Relaxed surfaces of Sr2Ba4TiMnMg2Mo2O18 (Immm)

Miller indices refer to the conventional cell with roughly a = 17.0 Å, b = 8.0 Å, c = 5.6 Å. A slab's termination, or an adsorbate's site, needn't be the most stable one. Unless it was free, the lattice is the bulk crystal's, which may come from another functional.

A (301) slab (16 Ba, 8 Mg, 4 Mn, 8 Mo, 72 O, 8 Sr and 4 Ti atoms), relaxed in r2SCAN+U with the first 24 atoms held:
120
Lattice="12.6381 0 0 -4.9977 15.0888 0 0 0 23.7426" pbc="T T F"
O 11.317 3.748 10.499
O 6.29 6.27 10.528
O 8.818 11.293 10.499
O 3.792 13.814 10.528
Ba 10.052 1.161 10.563
O 3.803 1.259 10.631
O 7.533 2.495 10.618
Sr 4.984 3.941 10.625
Ba 8.758 5.069 10.563
Sr 3.852 7.358 10.625
Ba 7.553 8.706 10.563
O 1.304 8.804 10.631
O 5.034 10.039 10.618
Sr 2.485 11.485 10.625
Ba 6.259 12.613 10.563
Sr 1.354 14.902 10.625
Ba 1.283 2.593 10.687
O 2.546 5.029 10.721
Ba 0.079 6.23 10.687
Ba -1.215 10.138 10.687
O 0.047 12.574 10.721
Ba -2.42 13.774 10.687
O 0.018 0.006 10.75
O -2.481 7.55 10.75
O 3.925 1.3 6.598
O 1.425 8.843 6.597
Ba 6.448 0.078 6.732
O 7.568 2.507 6.675
Ba 5.22 3.786 6.732
O 6.359 6.293 6.657
Ba 3.949 7.622 6.732
O 5.069 10.052 6.676
Ba 2.721 11.331 6.732
O 3.86 13.837 6.657
O 10.972 3.634 6.763
O 8.473 11.178 6.763
Sr 9.896 1.31 7
Sr 8.721 4.856 7
Sr 7.397 8.854 7
Sr 6.222 12.401 7
Mo 3.657 1.211 8.345
Mo 1.158 8.755 8.345
Mo -1.149 3.805 8.503
O 0.563 4.373 8.507
O 4.468 5.667 8.493
O 8.175 6.894 8.491
Mo -3.648 11.35 8.503
O -1.936 11.917 8.507
O 1.969 13.211 8.493
O 5.676 14.438 8.491
O 1.956 0.648 8.584
O 8.164 0.567 8.623
O 5.66 1.875 8.612
O 11.873 1.913 8.571
O 3.301 3.056 8.595
O 6.888 4.419 8.623
O 10.668 5.553 8.571
Mn 6.303 6.274 8.575
O 1.973 7.063 8.595
O 5.665 8.112 8.623
O -0.543 8.192 8.584
O 3.161 9.419 8.612
O 9.375 9.457 8.571
O 0.802 10.6 8.595
O 4.389 11.964 8.623
O 8.169 13.098 8.571
Mn 3.805 13.818 8.575
O -0.525 14.607 8.595
Mg 12.634 -0.001 8.729
O 9.333 3.092 8.691
Mg 10.136 7.543 8.729
O 6.834 10.636 8.691
Ti 7.503 2.484 8.765
Mg 2.545 5.029 8.809
Ti 5.004 10.029 8.765
Mg 0.046 12.573 8.809
Ti 3.726 1.232 12.411
Ti 1.228 8.776 12.41
O 0.691 4.414 12.513
Mg 6.357 6.291 12.456
O -1.808 11.959 12.513
Mg 3.858 13.835 12.457
O 7.992 0.741 12.578
O 3.168 3.119 12.619
Mg -1.181 3.795 12.647
O 6.854 4.178 12.578
O 1.901 6.939 12.619
Mo 10.107 7.534 12.56
O 5.493 8.285 12.578
O 0.67 10.664 12.619
Mg -3.68 11.339 12.647
O 4.355 11.722 12.578
O -0.598 14.483 12.619
Mo 7.608 15.078 12.56
O 1.829 0.608 12.654
O 9.436 3.126 12.716
Mn 2.401 4.978 12.714
O 4.486 5.674 12.732
O 8.317 6.941 12.658
O -0.67 8.152 12.654
O 6.937 10.671 12.716
Mn -0.098 12.522 12.714
O 1.987 13.218 12.733
O 5.818 14.485 12.658
O 12.053 1.726 12.857
Mo 7.758 2.57 12.917
O 10.702 5.812 12.857
O 9.555 9.27 12.857
Mo 5.259 10.115 12.917
O 8.203 13.357 12.857
O 5.416 1.796 12.998
O 2.919 9.341 12.996
Ba 4.818 3.803 14.449
Ba 3.636 7.369 14.447
Ba 2.319 11.347 14.448
Ba 1.137 14.913 14.448
O 2.62 5.054 14.498
O 0.121 12.598 14.498
O 7.459 2.471 14.64
O 4.96 10.016 14.64

A (301) slab (16 Ba, 8 Mg, 4 Mn, 8 Mo, 72 O, 8 Sr and 4 Ti atoms), relaxed in r2SCAN+U with the first 44 atoms held:
120
Lattice="12.6381 0 0 -4.9977 15.0888 0 0 0 23.7426" pbc="T T F"
O 7.459 2.471 6.6
O 4.96 10.016 6.6
O 2.62 5.054 6.741
O 0.121 12.598 6.742
Ba 4.818 3.803 6.791
Ba 3.636 7.369 6.793
Ba 2.319 11.347 6.792
Ba 1.137 14.913 6.792
O 5.416 1.796 8.242
O 2.919 9.341 8.244
Mo 7.758 2.57 8.323
Mo 5.259 10.115 8.323
O 12.053 1.726 8.383
O 10.702 5.812 8.383
O 9.555 9.27 8.383
O 8.203 13.357 8.383
O 9.436 3.126 8.524
Mn 2.401 4.978 8.526
O 4.486 5.674 8.508
O 6.937 10.671 8.524
Mn -0.098 12.522 8.526
O 1.987 13.218 8.507
O 1.829 0.608 8.586
O 3.168 3.119 8.621
Mg -1.181 3.795 8.593
O 1.901 6.939 8.621
O 8.317 6.941 8.582
O -0.67 8.152 8.586
O 0.67 10.664 8.621
Mg -3.68 11.339 8.593
O -0.598 14.483 8.621
O 5.818 14.485 8.582
O 7.992 0.741 8.662
O 6.854 4.178 8.662
O 0.691 4.414 8.727
Mo 10.107 7.534 8.68
O 5.493 8.285 8.662
O 4.355 11.722 8.662
O -1.808 11.959 8.727
Mo 7.608 15.078 8.68
Ti 3.726 1.232 8.829
Mg 6.357 6.291 8.783
Ti 1.228 8.776 8.829
Mg 3.858 13.835 8.783
O 12.634 -0.001 10.495
O 7.434 2.462 10.542
Ba 1.285 2.618 10.544
O 2.612 5.052 10.495
Ba 0.094 6.21 10.544
O 10.135 7.543 10.495
O 4.935 10.007 10.542
Ba -1.214 10.162 10.544
O 0.113 12.596 10.495
Ba -2.405 13.754 10.544
Ba 10.036 1.246 10.588
O 3.809 1.262 10.618
Sr 4.991 3.891 10.566
Ba 8.795 4.992 10.589
Sr 3.828 7.403 10.567
O 1.31 8.806 10.618
Ba 7.537 8.79 10.588
Sr 2.492 11.435 10.566
Ba 6.296 12.536 10.589
Sr 1.329 14.947 10.567
O 11.355 3.761 10.758
O 6.276 6.265 10.753
O 8.856 11.306 10.758
O 3.777 13.81 10.753
Mg 2.574 5.039 12.413
Mg 0.075 12.583 12.413
Ti 7.486 2.48 12.458
O 9.317 3.086 12.485
Mg 10.113 7.536 12.492
Ti 4.987 10.025 12.458
O 6.818 10.63 12.485
Mg 7.614 15.08 12.492
O 1.944 0.644 12.642
O 8.157 0.574 12.586
O 5.649 1.871 12.619
O 3.291 3.051 12.627
O 6.887 4.407 12.585
Mn 6.307 6.276 12.643
O 1.962 7.061 12.628
O 5.658 8.119 12.586
O -0.556 8.188 12.642
O 3.15 9.415 12.619
O 0.792 10.595 12.628
O 4.388 11.952 12.585
Mn 3.808 13.82 12.643
O -0.536 14.605 12.628
O 11.87 1.922 12.656
Mo -1.134 3.81 12.749
O 0.579 4.378 12.746
O 10.671 5.544 12.656
O 8.173 6.893 12.718
O 9.371 9.467 12.656
Mo -3.633 11.355 12.749
O -1.92 11.922 12.746
O 8.172 13.088 12.656
O 5.675 14.438 12.718
O 4.466 5.666 12.77
O 1.967 13.21 12.77
Mo 3.644 1.207 12.888
Mo 1.145 8.751 12.889
Sr 9.889 1.292 14.199
Sr 8.705 4.867 14.199
Sr 7.39 8.837 14.199
Sr 6.206 12.412 14.199
Ba 6.448 0.07 14.487
O 7.569 2.507 14.507
O 10.947 3.626 14.47
Ba 5.215 3.793 14.487
Ba 3.949 7.614 14.487
O 5.07 10.051 14.507
O 8.448 11.171 14.47
Ba 2.716 11.337 14.486
O 3.915 1.297 14.634
O 6.378 6.298 14.575
O 1.416 8.84 14.634
O 3.879 13.843 14.575

A (301) slab with OH added as an adsorbate (16 Ba, 1 H, 8 Mg, 4 Mn, 8 Mo, 73 O, 8 Sr and 4 Ti atoms, net moment 1 μB), relaxed in r2SCAN+U with the first 52 atoms held:
122
Lattice="12.6381 0 0 -4.9977 15.0888 0 0 0 23.7426" pbc="T T F"
O 3.925 1.3 6.6
O 1.425 8.843 6.6
Ba 6.448 0.078 6.735
O 7.568 2.507 6.678
Ba 5.22 3.786 6.735
O 6.359 6.293 6.659
Ba 3.949 7.622 6.735
O 5.069 10.052 6.678
Ba 2.721 11.331 6.735
O 3.86 13.837 6.659
O 10.972 3.634 6.765
O 8.473 11.178 6.765
Sr 9.896 1.31 7.003
Sr 8.721 4.856 7.003
Sr 7.397 8.854 7.003
Sr 6.222 12.401 7.003
Mo 3.657 1.211 8.348
Mo 1.158 8.755 8.347
Mo -1.149 3.805 8.506
O 0.563 4.373 8.51
O 4.468 5.667 8.496
O 8.175 6.894 8.493
Mo -3.648 11.35 8.506
O -1.936 11.917 8.51
O 1.969 13.211 8.496
O 5.676 14.438 8.494
O 1.956 0.648 8.587
O 8.164 0.567 8.626
O 5.66 1.875 8.615
O 11.873 1.913 8.574
O 3.301 3.056 8.598
O 6.888 4.419 8.625
O 10.668 5.553 8.574
Mn 6.303 6.274 8.578
O 1.973 7.063 8.598
O 5.665 8.112 8.625
O -0.543 8.192 8.586
O 3.161 9.419 8.615
O 9.375 9.457 8.574
O 0.802 10.6 8.598
O 4.389 11.964 8.625
O 8.169 13.098 8.574
Mn 3.805 13.818 8.578
O -0.525 14.607 8.598
Mg 12.634 -0.001 8.732
O 9.333 3.092 8.694
Mg 10.136 7.543 8.732
O 6.834 10.636 8.694
Ti 7.503 2.484 8.768
Mg 2.545 5.029 8.812
Ti 5.004 10.029 8.768
Mg 0.046 12.573 8.812
O 11.33 3.784 10.47
O 6.249 6.259 10.489
O 8.838 11.278 10.475
O 3.774 13.808 10.462
Ba 10.09 1.221 10.642
O 3.869 1.284 10.555
Sr 5.009 3.822 10.619
Ba 8.785 4.986 10.636
Sr 3.842 7.454 10.624
O 1.309 8.801 10.585
Ba 7.542 8.793 10.637
Sr 2.494 11.452 10.637
Ba 6.33 12.591 10.635
Sr 1.316 14.943 10.628
Ba 1.246 2.511 10.696
O 7.426 2.476 10.677
Ba 0.09 6.223 10.67
O 10.128 7.533 10.705
O 4.95 9.995 10.68
Ba -1.214 10.182 10.685
O 0.143 12.575 10.735
Ba -2.476 13.782 10.7
O 12.633 0.006 10.77
O 2.677 5.108 10.774
Ti 3.713 1.195 12.345
Mg 6.355 6.286 12.432
Ti 1.228 8.791 12.369
Mg 3.824 13.83 12.394
O 1.967 0.664 12.521
O 0.745 4.427 12.489
Mo 10.112 7.526 12.508
O -1.782 11.976 12.498
O 8.012 0.717 12.592
O 12.032 1.786 12.643
O 3.237 3.196 12.572
Mg -1.177 3.78 12.568
O 6.84 4.206 12.611
Mn 2.436 4.97 12.639
O 1.919 6.955 12.627
O -0.664 8.135 12.599
O 5.512 8.264 12.605
O 0.672 10.632 12.623
Mg -3.658 11.357 12.624
O 4.374 11.754 12.581
O -0.53 14.482 12.57
O 9.396 3.12 12.677
O 8.333 6.933 12.654
O 6.923 10.659 12.699
Mn -0.07 12.55 12.692
O 1.988 13.195 12.746
O 8.201 13.321 12.685
O 5.76 14.468 12.657
Mo 7.505 15.038 12.719
O -1.914 5.792 12.785
O -3.068 9.27 12.797
Mo 7.716 2.54 12.891
O 4.467 5.697 12.918
O 2.953 9.366 12.898
Mo 5.229 10.122 12.882
O 5.469 1.807 12.954
Ba 4.941 3.72 14.449
O 2.696 5.061 14.448
Ba 3.678 7.518 14.446
Ba 2.315 11.355 14.442
Ba 1.141 14.915 14.448
O 0.125 12.613 14.488
O 0.173 0.135 14.613
O 7.44 2.458 14.629
O 4.906 10.006 14.612
H 0.194 1.063 14.865

A (301) slab with OH added as an adsorbate (16 Ba, 1 H, 8 Mg, 4 Mn, 8 Mo, 73 O, 8 Sr and 4 Ti atoms, net moment 1 μB), relaxed in r2SCAN+U with the first 52 atoms held:
122
Lattice="12.6381 0 0 -4.9977 15.0888 0 0 0 23.7426" pbc="T T F"
O 3.925 1.3 6.6
O 1.425 8.843 6.6
Ba 6.448 0.078 6.735
O 7.568 2.507 6.678
Ba 5.22 3.786 6.735
O 6.359 6.293 6.659
Ba 3.949 7.622 6.735
O 5.069 10.052 6.678
Ba 2.721 11.331 6.735
O 3.86 13.837 6.659
O 10.972 3.634 6.765
O 8.473 11.178 6.765
Sr 9.896 1.31 7.003
Sr 8.721 4.856 7.003
Sr 7.397 8.854 7.003
Sr 6.222 12.401 7.003
Mo 3.657 1.211 8.348
Mo 1.158 8.755 8.347
Mo -1.149 3.805 8.506
O 0.563 4.373 8.51
O 4.468 5.667 8.496
O 8.175 6.894 8.493
Mo -3.648 11.35 8.506
O -1.936 11.917 8.51
O 1.969 13.211 8.496
O 5.676 14.438 8.494
O 1.956 0.648 8.587
O 8.164 0.567 8.626
O 5.66 1.875 8.615
O 11.873 1.913 8.574
O 3.301 3.056 8.598
O 6.888 4.419 8.625
O 10.668 5.553 8.574
Mn 6.303 6.274 8.578
O 1.973 7.063 8.598
O 5.665 8.112 8.625
O -0.543 8.192 8.586
O 3.161 9.419 8.615
O 9.375 9.457 8.574
O 0.802 10.6 8.598
O 4.389 11.964 8.625
O 8.169 13.098 8.574
Mn 3.805 13.818 8.578
O -0.525 14.607 8.598
Mg 12.634 -0.001 8.732
O 9.333 3.092 8.694
Mg 10.136 7.543 8.732
O 6.834 10.636 8.694
Ti 7.503 2.484 8.768
Mg 2.545 5.029 8.812
Ti 5.004 10.029 8.768
Mg 0.046 12.573 8.812
O 11.322 3.777 10.472
O 6.284 6.269 10.468
O 8.848 11.281 10.475
O 3.737 13.791 10.486
Ba 10.09 1.224 10.65
O 3.871 1.28 10.557
Sr 4.975 3.887 10.636
Ba 8.797 4.989 10.629
Sr 3.839 7.383 10.648
O 1.31 8.805 10.587
Ba 7.54 8.786 10.626
Sr 2.536 11.395 10.607
Ba 6.32 12.587 10.642
Sr 1.308 15.021 10.608
Ba 1.239 2.549 10.702
O 7.435 2.463 10.679
O 2.625 5.084 10.738
Ba 0.107 6.193 10.683
O 10.13 7.546 10.704
O 4.942 10.007 10.677
Ba -1.212 10.148 10.672
Ba -2.495 13.82 10.692
O 0.202 12.585 10.773
O 7.635 15.079 10.772
Ti 3.691 1.261 12.347
Mg 6.357 6.286 12.408
Ti 1.234 8.769 12.371
Mg 3.817 13.825 12.423
O 1.973 0.642 12.523
O 0.719 4.415 12.507
Mo 10.109 7.537 12.508
O -1.757 11.986 12.482
O 7.992 0.711 12.608
O 12.029 1.761 12.643
O 3.22 3.151 12.576
Mg -1.159 3.783 12.599
O 6.868 4.212 12.597
O 1.895 6.95 12.627
O -0.668 8.156 12.602
O 5.535 8.268 12.586
O 0.697 10.642 12.627
Mg -3.673 11.349 12.588
O 4.339 11.733 12.598
Mn -0.076 12.562 12.634
O -0.49 14.453 12.569
O 9.408 3.115 12.688
Mn 2.432 4.981 12.697
O 8.329 6.957 12.65
O 6.915 10.665 12.693
O 8.211 13.303 12.676
O 5.761 14.447 12.669
Mo 7.505 15.028 12.72
O 4.494 5.694 12.755
O 10.71 5.813 12.793
O -3.067 9.298 12.784
Mo 7.717 2.566 12.894
O 2.966 9.325 12.91
Mo 5.235 10.09 12.884
O 1.971 13.182 12.933
O 5.459 1.813 12.965
Ba 4.832 3.81 14.444
Ba 3.639 7.353 14.447
O 0.198 12.628 14.445
O 2.63 5.039 14.495
Ba 2.437 11.245 14.452
Ba 1.183 15.06 14.459
O 0.196 0.121 14.612
O 7.442 2.468 14.631
O 4.918 9.989 14.616
H 0.275 1.048 14.856

A (301) slab with OH added as an adsorbate (16 Ba, 1 H, 8 Mg, 4 Mn, 8 Mo, 73 O, 8 Sr and 4 Ti atoms, net moment 0.1 μB), relaxed in r2SCAN+U with the first 52 atoms held:
122
Lattice="12.6381 0 0 -4.9977 15.0888 0 0 0 23.7426" pbc="T T F"
O 3.925 1.3 6.6
O 1.425 8.843 6.6
Ba 6.448 0.078 6.735
O 7.568 2.507 6.678
Ba 5.22 3.786 6.735
O 6.359 6.293 6.659
Ba 3.949 7.622 6.735
O 5.069 10.052 6.678
Ba 2.721 11.331 6.735
O 3.86 13.837 6.659
O 10.972 3.634 6.765
O 8.473 11.178 6.765
Sr 9.896 1.31 7.003
Sr 8.721 4.856 7.003
Sr 7.397 8.854 7.003
Sr 6.222 12.401 7.003
Mo 3.657 1.211 8.348
Mo 1.158 8.755 8.347
Mo -1.149 3.805 8.506
O 0.563 4.373 8.51
O 4.468 5.667 8.496
O 8.175 6.894 8.493
Mo -3.648 11.35 8.506
O -1.936 11.917 8.51
O 1.969 13.211 8.496
O 5.676 14.438 8.494
O 1.956 0.648 8.587
O 8.164 0.567 8.626
O 5.66 1.875 8.615
O 11.873 1.913 8.574
O 3.301 3.056 8.598
O 6.888 4.419 8.625
O 10.668 5.553 8.574
Mn 6.303 6.274 8.578
O 1.973 7.063 8.598
O 5.665 8.112 8.625
O -0.543 8.192 8.586
O 3.161 9.419 8.615
O 9.375 9.457 8.574
O 0.802 10.6 8.598
O 4.389 11.964 8.625
O 8.169 13.098 8.574
Mn 3.805 13.818 8.578
O -0.525 14.607 8.598
Mg 12.634 -0.001 8.732
O 9.333 3.092 8.694
Mg 10.136 7.543 8.732
O 6.834 10.636 8.694
Ti 7.503 2.484 8.768
Mg 2.545 5.029 8.812
Ti 5.004 10.029 8.768
Mg 0.046 12.573 8.812
O 11.328 3.78 10.472
O 6.276 6.267 10.473
O 8.846 11.28 10.476
O 3.762 13.8 10.469
Ba 10.089 1.223 10.644
O 3.868 1.281 10.561
Sr 4.987 3.865 10.634
Ba 8.791 4.987 10.631
Sr 3.842 7.405 10.64
O 1.306 8.803 10.589
Ba 7.54 8.788 10.63
Sr 2.515 11.431 10.625
Ba 6.324 12.588 10.637
Sr 1.313 14.979 10.623
Ba 1.242 2.531 10.696
O 7.432 2.469 10.678
Ba 0.098 6.207 10.674
O 10.129 7.541 10.703
O 4.946 10.002 10.679
Ba -1.213 10.162 10.673
Ba -2.487 13.806 10.693
O 2.638 5.09 10.757
O 0.164 12.578 10.761
O 7.636 15.087 10.769
Ti 3.696 1.232 12.351
Mg 6.356 6.286 12.412
Ti 1.228 8.777 12.374
Mg 3.822 13.828 12.402
O 1.965 0.65 12.522
O 0.728 4.418 12.503
Mo 10.109 7.532 12.507
O -1.771 11.982 12.493
O 8.002 0.716 12.598
O 12.031 1.773 12.642
O 3.218 3.165 12.581
Mg -1.175 3.778 12.583
O 6.858 4.207 12.602
O 1.898 6.948 12.629
O -0.67 8.146 12.605
O 5.523 8.269 12.593
O 0.675 10.636 12.629
Mg -3.676 11.349 12.6
O 4.357 11.741 12.588
O -0.518 14.463 12.575
O 9.405 3.117 12.689
Mn 2.421 4.972 12.686
O 8.33 6.947 12.652
O 6.92 10.663 12.703
Mn -0.089 12.552 12.676
O 8.206 13.309 12.676
O 5.761 14.456 12.662
Mo 7.507 15.032 12.718
O 4.488 5.694 12.787
O -1.922 5.802 12.784
O -3.071 9.288 12.784
O 1.984 13.189 12.8
Mo 7.719 2.555 12.896
O 2.951 9.341 12.916
Mo 5.233 10.104 12.886
O 5.455 1.806 12.971
Ba 4.874 3.782 14.434
Ba 3.661 7.408 14.431
Ba 2.376 11.312 14.43
Ba 1.169 14.98 14.437
O 2.632 5.043 14.467
O 0.132 12.61 14.454
O 0.187 0.126 14.611
O 7.436 2.461 14.631
O 4.905 9.995 14.615
H 0.25 1.054 14.857

A (301) slab with O added as an adsorbate (16 Ba, 8 Mg, 4 Mn, 8 Mo, 73 O, 8 Sr and 4 Ti atoms), relaxed in r2SCAN+U with the first 52 atoms held:
121
Lattice="12.6381 0 0 -4.9977 15.0888 0 0 0 23.7426" pbc="T T F"
O 3.925 1.3 6.6
O 1.425 8.843 6.6
Ba 6.448 0.078 6.735
O 7.568 2.507 6.678
Ba 5.22 3.786 6.735
O 6.359 6.293 6.659
Ba 3.949 7.622 6.735
O 5.069 10.052 6.678
Ba 2.721 11.331 6.735
O 3.86 13.837 6.659
O 10.972 3.634 6.765
O 8.473 11.178 6.765
Sr 9.896 1.31 7.003
Sr 8.721 4.856 7.003
Sr 7.397 8.854 7.003
Sr 6.222 12.401 7.003
Mo 3.657 1.211 8.348
Mo 1.158 8.755 8.347
Mo -1.149 3.805 8.506
O 0.563 4.373 8.51
O 4.468 5.667 8.496
O 8.175 6.894 8.493
Mo -3.648 11.35 8.506
O -1.936 11.917 8.51
O 1.969 13.211 8.496
O 5.676 14.438 8.494
O 1.956 0.648 8.587
O 8.164 0.567 8.626
O 5.66 1.875 8.615
O 11.873 1.913 8.574
O 3.301 3.056 8.598
O 6.888 4.419 8.625
O 10.668 5.553 8.574
Mn 6.303 6.274 8.578
O 1.973 7.063 8.598
O 5.665 8.112 8.625
O -0.543 8.192 8.586
O 3.161 9.419 8.615
O 9.375 9.457 8.574
O 0.802 10.6 8.598
O 4.389 11.964 8.625
O 8.169 13.098 8.574
Mn 3.805 13.818 8.578
O -0.525 14.607 8.598
Mg 12.634 -0.001 8.732
O 9.333 3.092 8.694
Mg 10.136 7.543 8.732
O 6.834 10.636 8.694
Ti 7.503 2.484 8.768
Mg 2.545 5.029 8.812
Ti 5.004 10.029 8.768
Mg 0.046 12.573 8.812
O 11.329 3.797 10.472
O 6.264 6.262 10.478
O 8.858 11.262 10.472
O 3.729 13.793 10.481
O 3.855 1.278 10.578
Sr 4.989 3.843 10.616
Ba 8.796 4.987 10.617
Sr 3.845 7.442 10.631
O 1.303 8.804 10.575
Ba 7.546 8.796 10.619
Sr 2.548 11.418 10.609
Sr 1.322 14.988 10.592
O 0.003 0 10.706
Ba 10.177 1.176 10.669
Ba 1.193 2.429 10.701
O 7.403 2.48 10.691
Ba 0.082 6.213 10.655
O 10.13 7.539 10.703
O 4.937 9.981 10.687
Ba -1.221 10.158 10.66
Ba 6.375 12.682 10.67
Ba -2.586 13.846 10.701
O 2.671 5.126 10.785
O 0.211 12.572 10.782
Ti 3.685 1.205 12.376
Mg 6.362 6.289 12.416
Ti 1.217 8.776 12.358
Mg 3.846 13.836 12.419
O 0.742 4.419 12.474
Mo 10.109 7.532 12.507
O -1.755 11.985 12.48
O 1.983 0.655 12.639
O 7.963 0.73 12.588
O 12.036 1.785 12.617
O 3.22 3.208 12.561
Mg -1.172 3.74 12.583
O 6.842 4.206 12.599
Mn 2.402 4.946 12.637
O 1.89 6.958 12.621
O -0.662 8.155 12.585
O 5.532 8.261 12.584
O 0.681 10.642 12.625
Mg -3.694 11.394 12.589
O 4.356 11.732 12.575
Mn -0.094 12.553 12.632
O 8.222 13.3 12.617
O -0.494 14.448 12.562
O 9.418 3.129 12.676
O 8.337 6.94 12.652
O 6.934 10.659 12.685
O 5.726 14.46 12.701
O -1.9 5.814 12.799
O -3.056 9.283 12.799
Mo 5.251 10.11 12.849
Mo 7.742 2.568 12.873
O 4.495 5.711 12.865
O 2.955 9.342 12.884
O 2.003 13.188 12.893
Mo 7.494 15.042 12.946
O 5.386 1.796 13.071
O 2.67 5.07 14.397
Ba 3.683 7.48 14.415
Ba 2.44 11.274 14.428
O 0.196 12.627 14.423
Ba 4.924 3.77 14.452
Ba 1.209 15.029 14.463
O 0.038 0.013 14.633
O 7.453 2.479 14.613
O 4.912 9.989 14.585

A (301) slab with O added as an adsorbate (16 Ba, 8 Mg, 4 Mn, 8 Mo, 73 O, 8 Sr and 4 Ti atoms), relaxed in r2SCAN+U with the first 52 atoms held:
121
Lattice="12.6381 0 0 -4.9977 15.0888 0 0 0 23.7426" pbc="T T F"
O 3.925 1.3 6.6
O 1.425 8.843 6.6
Ba 6.448 0.078 6.735
O 7.568 2.507 6.678
Ba 5.22 3.786 6.735
O 6.359 6.293 6.659
Ba 3.949 7.622 6.735
O 5.069 10.052 6.678
Ba 2.721 11.331 6.735
O 3.86 13.837 6.659
O 10.972 3.634 6.765
O 8.473 11.178 6.765
Sr 9.896 1.31 7.003
Sr 8.721 4.856 7.003
Sr 7.397 8.854 7.003
Sr 6.222 12.401 7.003
Mo 3.657 1.211 8.348
Mo 1.158 8.755 8.347
Mo -1.149 3.805 8.506
O 0.563 4.373 8.51
O 4.468 5.667 8.496
O 8.175 6.894 8.493
Mo -3.648 11.35 8.506
O -1.936 11.917 8.51
O 1.969 13.211 8.496
O 5.676 14.438 8.494
O 1.956 0.648 8.587
O 8.164 0.567 8.626
O 5.66 1.875 8.615
O 11.873 1.913 8.574
O 3.301 3.056 8.598
O 6.888 4.419 8.625
O 10.668 5.553 8.574
Mn 6.303 6.274 8.578
O 1.973 7.063 8.598
O 5.665 8.112 8.625
O -0.543 8.192 8.586
O 3.161 9.419 8.615
O 9.375 9.457 8.574
O 0.802 10.6 8.598
O 4.389 11.964 8.625
O 8.169 13.098 8.574
Mn 3.805 13.818 8.578
O -0.525 14.607 8.598
Mg 12.634 -0.001 8.732
O 9.333 3.092 8.694
Mg 10.136 7.543 8.732
O 6.834 10.636 8.694
Ti 7.503 2.484 8.768
Mg 2.545 5.029 8.812
Ti 5.004 10.029 8.768
Mg 0.046 12.573 8.812
O 11.341 3.757 10.486
O 6.251 6.257 10.489
O 8.837 11.299 10.483
O 3.783 13.813 10.47
O 3.811 1.247 10.579
Ba 10.037 1.254 10.647
Sr 5.006 3.863 10.64
Sr 3.826 7.434 10.637
O 1.306 8.789 10.6
Ba 7.536 8.78 10.648
Ba 6.302 12.545 10.636
O 12.631 0.002 10.708
O 7.45 2.473 10.669
Ba 1.29 2.618 10.697
Ba 8.787 4.99 10.653
O 2.663 5.094 10.747
Ba 0.093 6.215 10.698
O 10.123 7.536 10.709
O 4.954 10.013 10.675
Ba -1.215 10.167 10.699
Sr 2.493 11.45 10.657
O 0.125 12.595 10.742
Ba -2.399 13.749 10.691
Sr 1.339 14.94 10.651
Ti 3.753 1.234 12.363
Mg 6.299 6.266 12.441
Ti 1.242 8.787 12.385
Mg 3.857 13.843 12.413
O 0.746 4.429 12.494
Mo 10.103 7.529 12.516
O -1.789 11.967 12.515
Mo 7.616 15.084 12.513
O 1.836 0.611 12.6
O 8.028 0.725 12.601
O 3.218 3.103 12.584
Mg -1.149 3.808 12.649
O 6.838 4.203 12.605
O -0.671 8.146 12.604
O 5.512 8.268 12.6
O 0.67 10.645 12.631
Mg -3.663 11.346 12.65
O 4.381 11.768 12.59
O -0.594 14.479 12.625
O 5.833 14.499 12.646
O 9.395 3.124 12.714
Mn 2.476 5.016 12.68
O 8.324 6.936 12.654
O 1.926 6.956 12.678
O 6.914 10.662 12.701
Mn -0.076 12.539 12.719
O -0.571 1.745 12.798
O -1.922 5.8 12.795
O 9.555 9.278 12.799
O 1.993 13.215 12.751
O 8.211 13.354 12.801
O 5.484 1.771 12.867
Mo 7.704 2.555 12.91
O 4.407 5.655 12.878
O 2.962 9.396 12.862
Mo 5.219 10.114 12.887
Ba 4.821 3.738 14.539
Ba 3.692 7.5 14.522
Ba 2.325 11.352 14.45
O 0.135 12.604 14.507
Ba 1.145 14.921 14.453
O 7.392 2.447 14.635
O 2.387 4.763 14.642
O 4.906 10.014 14.616
O 3.218 5.342 15.669
